Relaxed structures: Fm-3m PbTe(100) on Fd-3m Si(111)

3 cells of PbTe(100) on 5 of Si(111), with [001] along [1-21]; the film is strained by +2.2% and −1.7% in the plane and +0.2% along its normal. The learned potential PET-MAD placed the film on the substrate, for up to three pairs of terminations. DFT then relaxed up to 6 Å on each side of the interface, with the rest of the substrate held and the rest of the film rigid, and the same atoms of each slab alone.

The interface (5 H, 21 Pb, 80 Si and 21 Te atoms), relaxed in r2SCAN+rVV10:
127
Lattice="0 6.6516 0 -9.6007 -3.3258 0 0 0 60.48" pbc="T T F"
H -9.589 -3.32 6.767
H -7.669 0.006 6.767
H -3.829 0.006 6.767
H -5.749 3.332 6.767
H -1.909 3.332 6.767
Si -9.592 -3.322 8.261
Si -7.672 0.004 8.261
Si -3.832 0.004 8.261
Si -5.752 3.33 8.261
Si -1.911 3.33 8.261
Si -7.673 -2.215 9.017
Si -9.593 1.111 9.017
Si -5.753 1.111 9.017
Si -1.913 1.111 9.017
Si -3.833 4.437 9.017
Si -7.671 -2.214 11.366
Si -9.591 1.112 11.366
Si -5.751 1.112 11.366
Si -1.911 1.112 11.366
Si -3.831 4.438 11.366
Si -9.591 -1.106 12.145
Si -5.751 -1.106 12.145
Si -7.671 2.22 12.145
Si -3.831 2.22 12.145
Si -1.911 5.546 12.145
Si -5.76 -1.109 14.492
Si -7.681 2.217 14.492
Si -3.84 2.217 14.492
Si 0 2.217 14.492
Si -1.92 5.543 14.492
Si -7.681 0 15.276
Si -3.84 0 15.276
Si 0 0 15.276
Si -5.76 3.326 15.276
Si -1.92 3.326 15.276
Si -7.681 0 17.628
Si -3.84 0 17.628
Si 0 0 17.628
Si -5.76 3.326 17.628
Si -1.92 3.326 17.628
Si -7.681 -2.217 18.412
Si -5.76 1.109 18.412
Si -1.92 1.109 18.412
Si -3.84 4.434 18.412
Si 0 4.434 18.412
Si -7.681 -2.217 20.763
Si -5.76 1.109 20.763
Si -1.92 1.109 20.763
Si -3.84 4.434 20.763
Si 0 4.434 20.763
Si -5.76 -1.109 21.547
Si -7.681 2.217 21.547
Si -3.84 2.217 21.547
Si 0 2.217 21.547
Si -1.92 5.543 21.547
Si -5.76 -1.109 23.899
Si -7.681 2.217 23.899
Si -3.84 2.217 23.899
Si 0 2.217 23.899
Si -1.92 5.543 23.899
Si -7.681 0 24.683
Si -3.84 0 24.683
Si 0 0 24.683
Si -5.76 3.326 24.683
Si -1.92 3.326 24.683
Si -7.679 -0.006 27.031
Si -3.844 -0.01 27.033
Si -0.008 6.645 27.031
Si -5.757 3.337 27.057
Si -1.931 3.336 27.057
Si -7.701 -2.219 27.821
Si -9.589 1.106 27.823
Si -5.757 1.105 27.797
Si -1.93 1.103 27.798
Si -3.844 4.45 27.889
Si -5.735 1.084 30.148
Si -1.956 1.084 30.149
Si -7.688 -2.19 30.185
Si -0.003 4.46 30.187
Si -3.846 4.468 30.283
Si -7.626 2.226 30.904
Si -3.845 2.211 30.938
Si -0.065 2.224 30.907
Si -5.811 -1.085 31.044
Si -1.88 5.566 31.043
Te -7.175 2.246 33.443
Te -0.521 2.238 33.446
Pb -6.815 -0.933 33.743
Pb -3.855 2.495 33.705
Pb -0.891 5.707 33.744
Te -3.85 -0.48 34.221
Pb -3.861 -0.213 37.318
Te -7.058 0.006 37.335
Te -0.648 0.001 37.336
Pb -7.061 3.147 37.433
Pb -0.661 3.146 37.435
Te -3.852 3.27 37.383
Pb -7.055 -0.02 40.526
Te -3.854 -0.02 40.526
Pb -0.654 -0.02 40.526
Te -7.055 3.306 40.526
Pb -3.854 3.306 40.526
Te -0.654 3.306 40.526
Te -7.055 -0.02 43.786
Pb -3.854 -0.02 43.786
Te -0.654 -0.02 43.786
Pb -7.055 3.306 43.786
Te -3.854 3.306 43.786
Pb -0.654 3.306 43.786
Pb -7.055 -0.02 47.046
Te -3.854 -0.02 47.046
Pb -0.654 -0.02 47.046
Te -7.055 3.306 47.046
Pb -3.854 3.306 47.046
Te -0.654 3.306 47.046
Te -7.05 -0.034 50.335
Te -0.65 -0.034 50.335
Te -3.85 3.292 50.335
Pb -3.85 -0.02 50.436
Pb -7.05 3.306 50.436
Pb -0.65 3.306 50.436
Pb -7.058 -0.001 53.404
Pb -0.657 -0.001 53.404
Pb -3.857 3.325 53.404
Te -3.856 -0.027 53.558
Te -7.056 3.298 53.558
Te -0.655 3.298 53.558

The strained slab of Fm-3m PbTe(100) alone (21 Pb and 21 Te atoms), relaxed in r2SCAN+rVV10:
42
Lattice="0 6.6516 0 -9.6007 -3.3258 0 0 0 33.6" pbc="T T F"
Te -3.865 -0.083 7.029
Te -7.066 3.239 7.033
Te -0.664 3.237 7.032
Pb -7.065 0.108 7.181
Pb -0.667 0.106 7.181
Pb -3.865 3.43 7.18
Pb -3.86 -0.044 10.164
Pb -7.059 3.283 10.165
Pb -0.66 3.283 10.163
Te -7.061 -0.071 10.254
Te -0.66 -0.07 10.254
Te -3.858 3.255 10.254
Pb -7.064 -0.022 13.539
Te -3.863 -0.022 13.539
Pb -0.663 -0.022 13.539
Te -7.064 3.304 13.539
Pb -3.863 3.304 13.539
Te -0.663 3.304 13.539
Te -7.064 -0.022 16.799
Pb -3.863 -0.022 16.799
Te -0.663 -0.022 16.799
Pb -7.064 3.304 16.799
Te -3.863 3.304 16.799
Pb -0.663 3.304 16.799
Pb -7.064 -0.022 20.059
Te -3.863 -0.022 20.059
Pb -0.663 -0.022 20.059
Te -7.064 3.304 20.059
Pb -3.863 3.304 20.059
Te -0.663 3.304 20.059
Te -7.059 -0.036 23.348
Te -0.659 -0.036 23.348
Te -3.859 3.29 23.348
Pb -3.859 -0.023 23.45
Pb -7.059 3.303 23.45
Pb -0.659 3.303 23.45
Pb -7.067 -0.004 26.417
Pb -0.666 -0.004 26.417
Pb -3.866 3.322 26.417
Te -3.865 -0.03 26.571
Te -7.065 3.296 26.571
Te -0.664 3.296 26.571
